Relaxed crystal structures

Ni12P5 (I4/m), relaxed in r2SCAN:
{"group": "I4/m", "cell": {"a": 8.541, "c": 5.018}, "sites": [["Ni", "8h", 0.0606, 0.3652, 0], ["Ni", "16i", 0.117, 0.8188, 0.2484], ["P", "2a", 0, 0, 0], ["P", "8h", 0.1949, 0.5866, 0]]}
